Relaxed surfaces of Si2Ga15Al16As31 (R3m)

Miller indices refer to the conventional cell with roughly a = 8.0 Å, c = 78.1 Å. A slab's termination, or an adsorbate's site, needn't be the most stable one. Unless it was free, the lattice is the bulk crystal's, which may come from another functional.

A (1 0 -1 16) slab (48 Al, 93 As, 45 Ga and 6 Si atoms), relaxed in r2SCAN with the first 64 atoms held:
192
Lattice="8.0194 0 0 0 45.3629 0 0 0 24.0621" pbc="T T F"
As 2.011 4.256 11.043
As 6.009 4.256 11.043
Ga 4.01 5.686 11.02
As 2.005 9.918 11.049
As 6.014 9.918 11.049
Al 0 11.315 11.03
As 2.04 15.625 11.032
As 5.98 15.625 11.032
Si 4.01 17.034 11.01
Ga 0 17.095 11.015
As 2.01 21.279 11.026
As 6.01 21.279 11.026
Al 0 22.686 10.998
Al 4.01 22.726 10.979
As 1.971 26.928 11.017
As 6.048 26.928 11.017
As 2.015 32.608 11.047
As 6.004 32.608 11.047
As 2.005 43.945 11.043
As 6.014 43.945 11.043
Ga 0 5.661 11.06
Al 4.01 11.321 11.07
Ga 4.01 28.316 11.092
Ga 0 28.407 11.108
Al 0 33.996 11.072
Al 4.01 34.014 11.053
As 2.002 38.263 11.055
As 6.017 38.263 11.055
Ga 0 39.682 11.056
Ga 4.01 39.679 11.061
Al 0 45.348 11.057
Al 4.01 45.346 11.065
As 0 1.419 13.044
As 4.01 1.417 13.047
As 4.01 7.084 13.042
As 0 12.8 12.988
As 4.01 18.411 13.002
Ga 1.959 19.865 12.974
Ga 6.06 19.865 12.974
As 4.01 24.107 13.026
Al 2.023 25.548 13.021
Al 5.996 25.548 13.021
Si 0 29.78 13.032
Ga 1.933 31.141 13.04
Ga 6.087 31.141 13.04
As 4.01 35.429 13.042
As 0 41.11 13.048
Al 2.008 2.825 13.065
Al 6.011 2.825 13.065
As 0 7.079 13.059
Ga 2.002 8.493 13.062
Ga 6.017 8.493 13.062
As 4.01 12.753 13.054
Al 2.029 14.184 13.059
Al 5.99 14.184 13.059
As 0 18.405 13.081
As 0 24.074 13.083
As 4.01 29.811 13.055
As 0 35.419 13.076
Al 2.008 36.836 13.08
Al 6.011 36.836 13.08
As 4.01 41.103 13.063
Ga 2.005 42.518 13.061
Ga 6.014 42.518 13.061
As 2.004 15.456 6.746
As 6.015 15.456 6.746
As 2.01 4.097 6.809
As 6.009 4.097 6.809
As 2.031 21.045 6.827
As 5.988 21.045 6.827
As 1.993 26.793 6.806
As 6.026 26.793 6.806
As 2.008 32.447 6.844
As 6.011 32.447 6.844
As 2.003 38.125 6.809
As 6.016 38.125 6.809
As 2.006 43.795 6.837
As 6.013 43.795 6.837
As 1.937 9.915 6.862
As 6.083 9.915 6.862
Al 0 5.246 7.489
Al 4.01 5.266 7.494
Ga 4.01 10.998 7.516
Al 0 16.61 7.46
Al 4.01 16.59 7.452
Ga 0 22.226 7.519
Ga 4.01 22.335 7.525
Al 4.01 27.936 7.486
Al 0 27.96 7.486
Ga 0 33.616 7.515
Ga 4.01 33.626 7.506
Al 0 39.287 7.481
Al 4.01 39.282 7.484
Ga 0 44.968 7.502
Ga 4.01 44.971 7.505
Si 0 10.782 7.935
Ga 2.034 14.263 8.895
Ga 5.985 14.263 8.895
Ga 2.068 25.521 8.933
Ga 5.952 25.521 8.933
Ga 2.006 2.878 8.959
Ga 6.014 2.878 8.959
As 0 7.107 9.041
As 4.01 7.153 9.015
Al 1.974 8.567 8.966
Al 6.046 8.567 8.966
As 0 18.461 9.019
Al 1.997 19.903 8.966
Al 6.023 19.903 8.966
As 0 24.139 9.023
Si 4.01 24.144 9.015
As 0 29.793 9.043
Al 2.007 31.206 8.995
Al 6.012 31.206 8.995
Ga 2.001 36.896 8.96
Ga 6.018 36.896 8.96
Al 2.006 42.549 8.979
Al 6.013 42.549 8.979
As 0 1.453 9.067
As 4.01 1.452 9.074
As 0 12.847 9.091
As 4.01 12.822 9.095
As 4.01 18.413 9.091
As 4.01 29.77 9.072
As 0 35.47 9.079
As 4.01 35.483 9.064
As 0 41.135 9.05
As 4.01 41.131 9.053
As 1.994 9.979 15.045
As 6.026 9.979 15.045
As 1.98 21.334 14.992
As 6.04 21.334 14.992
Si 0 22.709 15.018
As 1.998 26.976 15.036
As 6.021 26.976 15.036
As 1.989 38.329 15.047
As 6.03 38.329 15.047
Ga 0 0.045 15.119
Ga 4.01 0.042 15.121
As 2.006 4.288 15.052
As 6.013 4.288 15.052
Al 0 5.704 15.146
Al 4.01 5.711 15.13
Ga 0 11.424 15.082
Ga 4.01 11.378 15.129
As 2.005 15.623 15.054
As 6.014 15.623 15.054
Al 4.01 17.034 15.102
Ga 4.01 22.825 15.09
Al 4.01 28.429 15.112
Al 0 28.467 15.096
As 2.013 32.632 15.05
As 6.006 32.632 15.05
Ga 0 34.036 15.147
Ga 4.01 34.057 15.149
Al 0 39.767 15.138
As 2.004 43.984 15.057
As 6.015 43.984 15.057
Al 0 17.037 15.157
Al 4.01 39.732 15.163
Ga 2.053 25.123 16.53
Ga 5.966 25.123 16.53
Ga 2.006 2.444 16.628
Ga 6.014 2.444 16.628
Al 1.996 8.124 16.602
Al 6.023 8.124 16.602
Ga 2.009 13.775 16.63
Ga 6.01 13.775 16.63
Al 1.957 19.496 16.567
Al 6.063 19.496 16.567
Al 1.99 30.781 16.598
Al 6.029 30.781 16.598
Al 2.006 42.139 16.622
Al 6.014 42.139 16.622
Ga 1.896 36.531 16.685
Ga 6.124 36.531 16.685
Si 4.01 35.565 17.034
As 0 23.827 17.082
As 4.01 18.38 17.156
As 0 1.261 17.286
As 4.01 1.258 17.287
As 0 6.959 17.274
As 4.01 6.975 17.253
As 0 12.596 17.277
As 4.01 12.593 17.298
As 0 18.298 17.283
As 4.01 23.899 17.302
As 0 29.601 17.304
As 4.01 29.617 17.262
As 0 35.256 17.346
As 0 40.983 17.285
As 4.01 40.98 17.29

A (11-20) slab (48 Al, 93 As, 45 Ga and 6 Si atoms), relaxed in r2SCAN:
192
Lattice="13.8901 0 0 4.63 26.188 0 0 0 26.0359" pbc="T T F"
As 3.358 2.57 6.748
As 5.682 5.861 6.725
As 7.972 9.106 6.747
As 10.305 12.345 6.778
As 12.625 15.639 6.773
As 14.935 18.903 6.798
As 17.252 22.175 6.787
As 5.596 25.497 7.017
Al 5.421 3.618 7.431
Ga 7.787 6.811 7.398
Ga 12.343 13.362 7.422
Ga 16.984 19.894 7.436
Ga 3.098 0.357 7.476
Al 10.031 10.063 7.478
Al 14.666 16.621 7.494
Al 5.376 23.152 7.561
As 2.219 5.756 8.739
As 6.877 12.308 8.742
As 9.198 15.621 8.744
As 11.523 18.889 8.74
As 13.834 2.392 8.831
Si 9.328 5.707 8.825
As 4.568 9.024 8.76
As 13.844 22.232 8.762
As 16.259 25.437 8.844
As 7.004 2.427 8.932
Al 2.254 3.319 8.903
Ga 4.55 6.57 8.892
Al 6.886 9.835 8.899
As 13.944 12.246 8.944
Ga 9.176 13.161 8.898
Al 11.51 16.415 8.901
Ga 13.811 19.759 8.91
Al 16.176 22.953 8.937
As 9.316 25.308 8.919
As 11.653 8.949 8.963
As 16.276 15.486 8.97
As 4.687 18.765 8.952
As 7.024 22.016 8.976
Si 13.85 0.062 9.059
Al 9.168 3.429 9.413
Ga 11.41 6.572 9.421
Ga 6.779 0.133 9.492
Al 13.782 9.906 9.494
Ga 16.097 13.126 9.502
Al 4.536 16.418 9.495
Ga 6.839 19.658 9.502
Al 9.167 22.985 9.487
As 3.502 2.455 10.94
Al 12.893 3.182 10.929
As 5.855 5.713 10.943
Ga 8.197 6.485 10.925
As 8.147 8.959 10.929
Al 3.687 9.622 10.906
As 10.441 12.242 10.93
Ga 6.034 12.894 10.897
As 12.771 15.534 10.934
Al 8.33 16.184 10.896
As 15.07 18.805 10.929
Ga 10.664 19.46 10.892
Al 12.948 22.771 10.916
Ga 3.515 0.046 11.028
As 10.55 2.367 11.05
Al 5.803 3.285 11.024
As 12.913 5.644 11.027
Ga 1.434 6.335 10.955
As 15.218 8.861 11.047
As 17.412 22.061 10.955
As 5.826 25.348 10.981
Ga 15.265 26.113 10.952
Al 10.445 9.781 11.052
As 3.662 12.126 11.079
Ga 12.731 13.078 11.066
As 5.975 15.408 11.067
Al 15.071 16.346 11.062
As 8.298 18.684 11.085
Ga 3.479 19.611 11.073
As 10.605 21.966 11.057
Al 5.813 22.881 11.058
As 12.862 25.289 11.115
Ga 0.049 0.003 13.018
As 7.021 2.354 13.018
As 13.966 2.423 13.018
Al 9.375 3.238 13.018
Al 2.402 3.258 13.018
Si 2.436 5.671 13.018
As 9.301 5.682 13.018
Ga 4.697 6.438 13.018
Ga 11.66 6.426 13.018
As 4.749 8.923 13.018
As 11.665 8.916 13.018
Al 7.071 9.695 13.018
Al 14.006 9.701 13.018
As 7.064 12.174 13.018
As 13.966 12.194 13.018
Ga 2.402 13.004 13.018
Ga 9.382 13 13.018
As 9.363 15.476 13.018
As 16.304 15.494 13.018
Al 4.755 16.27 13.018
Al 11.684 16.268 13.018
As 11.685 18.74 13.018
As 4.729 18.754 13.018
Ga 7.051 19.585 13.018
Ga 14.006 19.556 13.018
As 13.986 22.03 13.018
As 7.069 22.083 13.018
Al 9.425 22.838 13.018
Al 16.304 22.822 13.018
As 9.404 25.332 13.018
As 16.287 25.278 13.018
Si 11.677 26.16 13.018
As 12.862 25.289 14.921
Ga 3.515 0.046 15.007
As 10.55 2.367 14.986
Al 5.803 3.285 15.012
As 12.913 5.644 15.009
As 15.218 8.861 14.989
Al 10.445 9.781 14.984
As 3.662 12.126 14.957
Ga 12.731 13.078 14.97
As 5.975 15.408 14.969
Al 15.071 16.346 14.974
As 8.298 18.684 14.95
Ga 3.479 19.611 14.963
As 10.605 21.966 14.979
Al 5.813 22.881 14.978
As 3.502 2.455 15.096
Al 12.893 3.182 15.107
As 5.855 5.713 15.093
Ga 1.434 6.335 15.081
Ga 8.197 6.485 15.111
As 8.147 8.959 15.107
Al 3.687 9.622 15.13
As 10.441 12.242 15.106
Ga 6.034 12.894 15.139
As 12.771 15.534 15.102
Al 8.33 16.184 15.14
As 15.07 18.805 15.107
Ga 10.664 19.46 15.144
As 17.412 22.061 15.081
Al 12.948 22.771 15.12
As 5.826 25.348 15.055
Ga 15.265 26.113 15.084
Ga 6.779 0.133 16.544
Al 13.782 9.906 16.542
Ga 16.097 13.126 16.534
Al 4.536 16.418 16.541
Ga 6.839 19.658 16.534
Al 9.167 22.985 16.549
Al 9.168 3.429 16.623
Ga 11.41 6.572 16.615
Si 13.85 0.062 16.977
As 7.004 2.427 17.104
Al 2.254 3.319 17.133
Ga 4.55 6.57 17.144
As 11.653 8.949 17.073
Al 6.886 9.835 17.137
As 13.944 12.246 17.092
Ga 9.176 13.161 17.138
As 16.276 15.486 17.066
Al 11.51 16.415 17.135
As 4.687 18.765 17.084
Ga 13.811 19.759 17.126
As 7.024 22.016 17.06
Al 16.176 22.953 17.099
As 9.316 25.308 17.117
As 13.834 2.392 17.205
Si 9.328 5.707 17.211
As 16.259 25.437 17.192
As 2.219 5.756 17.297
As 4.568 9.024 17.276
As 6.877 12.308 17.294
As 9.198 15.621 17.292
As 11.523 18.889 17.296
As 13.844 22.232 17.274
Al 14.666 16.621 18.542
Al 5.376 23.152 18.475
Ga 3.098 0.357 18.56
Al 5.421 3.618 18.605
Ga 7.787 6.811 18.638
Al 10.031 10.063 18.558
Ga 12.343 13.362 18.614
Ga 16.984 19.894 18.6
As 5.596 25.497 19.019
As 14.935 18.903 19.238
As 17.252 22.175 19.249
As 3.358 2.57 19.288
As 5.682 5.861 19.311
As 7.972 9.106 19.289
As 10.305 12.345 19.258
As 12.625 15.639 19.263

A (1 0 -1 16) slab (48 Al, 93 As, 45 Ga and 6 Si atoms), relaxed in r2SCAN with the first 64 atoms held:
192
Lattice="8.0194 0 0 0 45.3629 0 0 0 24.1018" pbc="T T F"
As 0 1.402 11.007
Ga 2.051 2.857 10.979
Ga 5.969 2.857 10.979
As 0 7.098 11.031
Al 1.986 8.539 11.026
Al 6.033 8.539 11.026
Si 4.01 12.771 11.038
Ga 2.077 14.132 11.046
Ga 5.943 14.132 11.046
As 0 18.42 11.047
As 4.01 29.774 11.05
As 0 35.438 11.047
As 4.01 41.154 10.993
As 4.01 1.396 11.086
As 4.01 7.065 11.088
As 0 12.802 11.061
As 4.01 18.411 11.081
Al 2.001 19.828 11.085
Al 6.018 19.828 11.085
As 0 24.094 11.068
As 4.01 24.101 11.053
Ga 2.004 25.51 11.066
Ga 6.015 25.51 11.066
As 0 29.771 11.053
Al 2.002 31.179 11.07
Al 6.018 31.179 11.07
As 4.01 35.433 11.065
Ga 2.007 36.847 11.067
Ga 6.012 36.847 11.067
As 0 41.107 11.059
Al 1.981 42.538 11.065
Al 6.039 42.538 11.065
As 2.04 4.287 13.047
As 5.98 4.287 13.047
Si 4.01 5.696 13.025
Ga 0 5.757 13.03
As 2.01 9.941 13.041
As 6.01 9.941 13.041
Al 0 11.349 13.013
Al 4.01 11.388 12.994
As 1.971 15.59 13.032
As 6.048 15.59 13.032
Ga 4.01 39.711 13.034
Al 0 45.34 13.045
Ga 4.01 16.979 13.107
Ga 0 17.069 13.122
As 2.015 21.27 13.062
As 6.004 21.27 13.062
Al 0 22.658 13.087
Al 4.01 22.677 13.067
As 2.002 26.926 13.07
As 6.017 26.926 13.07
Ga 0 28.344 13.07
Ga 4.01 28.341 13.075
As 2.005 32.607 13.058
As 6.014 32.607 13.058
Al 0 34.01 13.071
Al 4.01 34.009 13.08
As 2.011 38.281 13.057
As 6.009 38.281 13.057
Ga 0 39.686 13.074
As 2.005 43.943 13.064
As 6.014 43.943 13.064
Al 4.01 45.346 13.084
Si 0 6.849 6.649
As 4.01 1.283 6.785
As 4.01 12.58 6.808
As 0 18.293 6.83
As 0 23.941 6.828
As 4.01 23.948 6.816
As 0 29.629 6.84
As 4.01 29.626 6.84
As 0 35.295 6.808
As 4.01 35.292 6.817
As 0 40.973 6.832
As 4.01 6.959 6.888
As 0 12.573 6.892
As 4.01 18.28 6.859
As 4.01 41.059 6.857
As 0 1.209 6.969
Al 2.04 2.481 7.523
Al 5.98 2.481 7.523
Ga 1.893 8.043 7.464
Ga 6.126 8.043 7.464
Al 2.021 13.757 7.518
Al 5.999 13.757 7.518
Ga 2.004 19.46 7.51
Ga 6.016 19.46 7.51
Al 2.005 25.104 7.493
Al 6.015 25.104 7.493
Ga 2.006 30.796 7.502
Ga 6.014 30.796 7.502
Al 2.004 36.449 7.484
Al 6.015 36.449 7.484
Ga 1.97 42.177 7.501
Ga 6.05 42.177 7.501
Al 0 5.827 8.85
Al 4.01 5.725 8.943
Si 0 0.063 9.015
Ga 4.01 0.143 8.96
As 1.985 4.322 9.046
As 6.035 4.322 9.046
As 2.032 9.922 9.021
As 5.988 9.922 9.021
Ga 0 11.339 9.028
Ga 4.01 11.442 9.026
Al 0 17.049 8.976
Al 4.01 17.033 9.004
Ga 0 22.717 8.985
Ga 4.01 22.722 8.971
Al 0 28.374 8.985
Al 4.01 28.373 8.986
Ga 0 34.062 8.958
Ga 4.01 34.063 8.971
As 2.009 38.308 9.046
As 6.011 38.308 9.046
Al 0 39.715 8.989
Al 4.01 39.727 8.961
As 1.996 15.623 9.056
As 6.023 15.623 9.056
As 2.008 21.296 9.086
As 6.012 21.296 9.086
As 2.004 26.963 9.054
As 6.016 26.963 9.054
As 2.005 32.644 9.073
As 6.015 32.644 9.073
As 1.969 44.044 9.078
As 6.051 44.044 9.078
As 0 1.508 14.972
As 4.01 1.456 15.046
As 4.01 7.081 14.993
Ga 1.966 8.563 15.029
Ga 6.053 8.563 15.029
As 4.01 12.84 14.996
As 0 35.488 15.049
Al 2.028 2.903 15.147
Al 5.991 2.903 15.147
As 0 7.095 15.082
As 0 12.794 15.052
Al 2.023 14.294 15.14
Al 5.996 14.294 15.14
Si 0 18.462 15.086
As 4.01 18.47 15.092
Ga 1.948 19.864 15.141
Ga 6.071 19.864 15.141
As 0 24.124 15.073
As 4.01 24.134 15.055
As 0 29.808 15.071
As 4.01 29.81 15.073
Ga 2.004 31.225 15.135
Ga 6.016 31.225 15.135
As 4.01 35.481 15.059
As 0 41.148 15.072
As 4.01 41.154 15.054
Ga 2.002 42.569 15.143
Ga 6.017 42.569 15.143
Al 2.002 25.541 15.157
Al 6.017 25.541 15.157
Al 2.008 36.899 15.15
Al 6.011 36.899 15.15
Si 0 10.991 16.487
Ga 4.01 11.058 16.546
Al 0 5.246 16.617
Al 4.01 5.218 16.572
Al 0 16.644 16.64
Al 4.01 16.6 16.634
Ga 4.01 22.295 16.645
Al 0 27.949 16.628
Al 4.01 27.949 16.628
Ga 0 33.643 16.633
Ga 4.01 33.636 16.64
Al 0 39.292 16.628
Al 4.01 39.297 16.615
Ga 0 45.026 16.574
Ga 4.01 44.982 16.623
Ga 0 22.275 16.66
As 1.934 9.834 17.188
As 6.085 9.834 17.188
As 2.008 4.088 17.297
As 6.012 4.088 17.297
As 2.004 15.407 17.304
As 6.016 15.407 17.304
As 2.018 21.112 17.308
As 6.001 21.112 17.308
As 2.005 26.798 17.289
As 6.015 26.798 17.289
As 2.002 32.462 17.295
As 6.017 32.462 17.295
As 2.008 38.142 17.286
As 6.011 38.142 17.286
As 1.987 43.831 17.279
As 6.032 43.831 17.279

A (01-12) slab (32 Al, 62 As, 30 Ga and 4 Si atoms), relaxed in r2SCAN with the first 48 atoms held:
128
Lattice="8.0194 0 0 0 26.5942 0 0 0 26.3529" pbc="T T F"
As 0 2.378 10.823
As 4.01 2.444 10.829
As 1.994 9.067 10.836
As 6.025 9.067 10.836
As 0 15.718 10.83
As 4.01 15.722 10.831
As 2.005 22.358 10.829
As 6.014 22.358 10.829
Al 2.023 3.062 12.13
Al 5.996 3.062 12.13
Al 4.01 9.636 12.102
Al 0 9.662 12.111
Al 2.002 16.302 12.111
Al 6.018 16.302 12.111
Al 4.01 22.938 12.107
Al 0 22.971 12.084
As 1.971 5.463 12.524
As 6.048 5.463 12.524
As 0 12.091 12.54
As 4.01 12.074 12.541
As 1.999 18.742 12.544
As 6.02 18.742 12.544
As 4.01 25.348 12.533
As 0 25.422 12.505
Ga 4.01 5.988 13.812
Ga 2.005 12.68 13.82
Ga 6.014 12.68 13.82
Ga 4.01 19.325 13.822
Ga 0 19.372 13.827
Ga 2.051 26.067 13.809
Ga 5.969 26.067 13.809
Ga 0 6.012 13.901
As 4.01 8.43 14.244
As 0 8.465 14.238
As 4.01 21.754 14.248
As 2 1.838 14.257
As 6.02 1.838 14.257
As 2.005 15.113 14.25
As 6.014 15.113 14.25
As 0 21.834 14.263
Al 0 2.497 15.546
Al 4.01 2.463 15.518
Al 2.001 9.031 15.528
Al 6.018 9.031 15.528
Al 0 15.699 15.525
Al 4.01 15.691 15.528
Al 2.029 22.359 15.545
Al 5.99 22.359 15.545
As 6.032 3.128 7.108
As 1.998 3.156 7.1
As 8.016 9.845 7.18
As 4.006 9.945 7.169
As 2.028 16.523 7.178
As 5.996 16.535 7.192
As 4.019 23.241 7.233
As 8.002 23.2 7.196
Ga 1.237 14.34 7.527
Ga 6.776 14.349 7.525
Ga 2.77 0.986 7.572
Ga 5.27 0.957 7.602
Ga 0.775 21.006 7.573
Ga 3.266 21.017 7.612
Ga 4.007 7.746 7.805
Ga 8.018 7.687 7.91
Al 0.006 3.345 8.486
Al 4.016 3.555 8.512
Al 4.004 16.816 8.581
Al 0.01 16.936 8.567
Al 6.027 23.43 8.604
Al 1.984 23.572 8.609
Al 2.01 10.27 8.66
Al 6.004 10.269 8.658
As 2.016 12.68 9.144
As 5.994 12.681 9.128
As 4.031 19.277 9.138
As 7.998 19.332 9.145
Si 4.012 5.901 9.174
As 6.073 25.92 9.226
As 1.944 25.993 9.231
As 0 5.818 9.266
Ga 2.081 6.647 10.408
Ga 5.938 6.646 10.41
Ga 4.013 13.323 10.417
Ga 8.008 13.291 10.438
Ga 2.009 19.912 10.425
Ga 6.005 19.957 10.405
Ga 4.017 0.023 10.503
Si 8.01 0.029 10.45
As 4.05 4.879 15.917
As 1.967 11.47 15.891
As 3.969 18.121 15.91
As 6.166 24.793 15.859
As 6.036 11.463 16.049
As 2.016 24.807 16.036
Si 7.999 4.866 16.051
As 0.028 18.111 16.052
Si 4.19 24.488 17.093
Ga 2.036 5.203 17.248
Ga 6.005 5.349 17.333
Ga 3.916 11.89 17.268
Ga 5.935 18.558 17.272
Ga 0.086 12.034 17.356
Ga 2.08 18.716 17.368
Ga 7.991 25.483 17.413
As 4.044 0.923 17.464
As 2.03 7.692 17.624
As 3.999 14.334 17.62
As 6.041 20.98 17.615
As 0.02 1.363 17.798
As 6.012 7.939 17.795
As 0.004 14.571 17.783
As 2.007 21.206 17.786
Al 4.153 22.345 18.23
Al 2.27 2.236 18.399
Al 5.796 2.268 18.4
Al 0.142 8.906 18.472
Al 3.886 8.923 18.514
Al 5.88 15.534 18.506
Al 2.136 15.568 18.505
Al 7.904 22.189 18.474
As 2.759 4.333 19.482
As 5.267 4.352 19.5
As 0.739 10.994 19.531
As 3.266 11.016 19.526
As 2.759 17.637 19.546
As 5.284 17.62 19.523
As 7.325 24.303 19.499
As 4.818 24.411 19.471

A (11-23) slab (48 Al, 93 As, 45 Ga and 6 Si atoms), relaxed in r2SCAN with the first 71 atoms held:
192
Lattice="13.8901 0 0 -2.315 26.4932 0 0 0 25.5378" pbc="T T F"
Ga 8.144 4.319 10.641
Ga -0.003 17.579 10.57
Ga 6.945 17.625 10.577
As 8.096 6.778 10.934
As 0 20.016 10.943
As 1.151 6.774 10.954
As 6.945 20.097 10.955
Al 3.47 7.549 11.059
Al 10.415 7.548 11.066
Al 2.315 20.8 11.063
Al 9.288 20.828 11.067
As 3.474 9.997 11.44
As 10.419 9.997 11.434
As 2.315 23.22 11.434
As 9.301 23.286 11.444
Ga 5.787 10.806 11.562
Ga 12.732 10.806 11.561
Ga 4.577 24.139 11.574
Si 11.575 24.109 11.57
As 6.951 0.025 11.939
As -1.158 13.249 11.935
As 5.787 13.249 11.935
As 11.575 26.453 11.929
Al 2.336 0.851 12.065
Al 9.26 0.888 12.071
Al 1.156 14.038 12.059
Al 8.101 14.039 12.053
As 2.276 3.255 12.433
Si 9.26 3.257 12.433
As 1.154 16.486 12.437
As 8.099 16.488 12.425
Ga 4.63 3.988 12.545
Ga 10.419 17.276 12.549
Ga 11.492 4.027 12.551
Ga 3.474 17.275 12.554
As 4.63 6.44 12.921
As 11.587 6.473 12.926
As 3.472 19.713 12.925
As 10.417 19.713 12.925
Al 6.949 7.245 13.044
Al 0 7.271 13.048
Al -1.171 20.529 13.025
Al 5.774 20.521 13.073
As 0 9.71 13.421
As 6.942 9.694 13.419
As -1.178 22.988 13.391
Ga 2.316 10.503 13.543
Ga 9.26 10.497 13.542
As 5.767 22.978 13.46
Ga 1.184 23.843 13.511
Ga 8.129 23.829 13.601
As 2.315 12.946 13.917
As 9.26 12.95 13.917
As 1.155 26.214 13.925
As 8.1 26.215 13.915
Al 5.777 0.55 14.029
Al 4.63 13.728 14.037
Al 11.579 13.735 14.038
Al 12.722 0.545 14.065
As 5.807 2.947 14.448
As 12.752 2.957 14.382
As 4.63 16.167 14.41
As 11.582 16.184 14.413
Ga 8.144 3.734 14.462
Ga 0 17.018 14.54
Ga 6.942 16.972 14.533
Ga 1.199 3.712 14.604
As 1.151 6.171 14.897
As 8.096 6.168 14.918
As 6.945 19.409 14.907
As 0 19.49 14.919
As -0.196 21.121 6.749
As 8.03 7.3 6.776
As 6.823 20.658 6.763
As 1.355 6.401 7.127
As 3.269 10.496 7.267
As 10.299 10.729 7.283
As 9.154 23.971 7.252
As 2.352 24.058 7.43
Al 9.963 8.338 7.541
Al 8.793 21.576 7.578
Al 1.861 21.657 7.649
As 13.686 0.742 7.712
Al 3.134 8.051 7.652
As 6.883 0.583 7.825
As 5.59 13.842 7.761
As 12.608 13.894 7.781
Ga 5.404 11.419 8.055
Ga 12.421 11.502 8.095
Ga 11.246 24.832 8.073
As 8.992 3.934 8.268
Si 2.183 4.303 8.261
As 0.91 17.166 8.27
As 7.821 17.159 8.283
Si 4.35 24.824 8.295
Al 1.848 1.817 8.382
Al 7.693 14.731 8.589
Al 0.808 14.762 8.598
Al 8.959 1.555 8.654
As 11.563 7.02 8.904
Al 7.164 7.84 8.913
As 3.476 20.312 8.938
As 10.428 20.31 8.937
Al -1.057 21.044 8.929
Al 5.883 21.016 8.879
Ga 11.141 4.623 9.022
Ga 4.35 4.739 9.032
As 4.821 7.079 9.035
Al 0.067 7.613 8.962
Ga 3.039 17.915 9.019
Ga 9.967 17.913 9.017
As 0.021 10.118 9.415
Ga 8.155 24.375 9.443
As 6.967 10.243 9.476
Ga 2.31 11.008 9.491
Ga 9.278 11.093 9.498
As 5.816 23.488 9.52
As -1.194 23.519 9.554
Ga 1.14 24.455 9.566
As 3.384 0.455 9.87
As 2.321 13.46 9.95
As 10.462 0.259 10.01
Al 5.773 1.064 10.002
Al 12.765 1.105 9.962
As 9.273 13.516 9.954
Al 4.641 14.292 9.988
Al 11.603 14.311 9.983
As 5.822 3.483 10.448
As 4.628 16.747 10.437
As 11.564 16.745 10.433
As 12.764 3.515 10.471
Ga 1.205 4.386 10.511
Al 3.517 6.896 15.112
Al 10.454 6.912 15.09
Al 2.382 20.129 15.111
Al 9.326 20.093 15.121
As 3.501 9.365 15.389
As 10.445 9.373 15.394
As 2.38 22.645 15.353
As 9.288 22.578 15.391
Si 4.629 23.456 15.517
Ga 5.821 10.186 15.583
Ga 12.751 10.227 15.574
Ga 11.585 23.45 15.582
As 5.804 12.649 15.912
As 12.746 12.666 15.908
As 4.645 25.838 15.866
As 11.592 25.891 15.903
Al 1.172 13.542 16.045
Al 9.339 0.112 16.075
Al 2.362 0.193 16.104
Al 8.165 13.415 16.075
Si 2.515 2.636 16.321
As 9.42 2.6 16.295
As 8.291 15.913 16.325
As 1.079 15.973 16.476
Ga 3.393 16.776 16.481
Al 5.372 20.209 16.548
Ga 4.696 3.646 16.56
Ga 11.767 3.629 16.552
Al -0.341 7.024 16.603
Al 6.623 7.051 16.624
Al -1.511 20.256 16.634
Ga 10.8 16.802 16.704
Ga 7.782 23.461 17.034
As 11.454 5.958 17.15
Ga 1.968 10.208 17.06
Ga 8.947 10.236 17.082
Ga 0.875 23.453 17.086
As 4.537 5.991 17.174
As 3.329 19.164 17.153
As 10.318 19.178 17.166
As 5.567 22.498 17.449
Al 5.396 0.119 17.577
Al 12.348 0.161 17.581
As -0.15 9.203 17.608
As 6.825 9.228 17.632
Al 4.186 13.393 17.557
Al 11.225 13.522 17.611
As -1.256 22.467 17.585
Ga 6.417 15.78 17.676
Ga 7.688 2.543 17.814
Ga 0.768 2.598 17.804
As 2.083 12.399 18.073
As 9.124 12.415 18.096
As 0.999 25.601 18.137
As 7.935 25.6 18.129
As 5.579 2.312 18.647
As 12.513 2.348 18.642
As 4.334 15.603 18.61
As 11.537 15.624 18.669
Ga 0.257 15.606 19.001
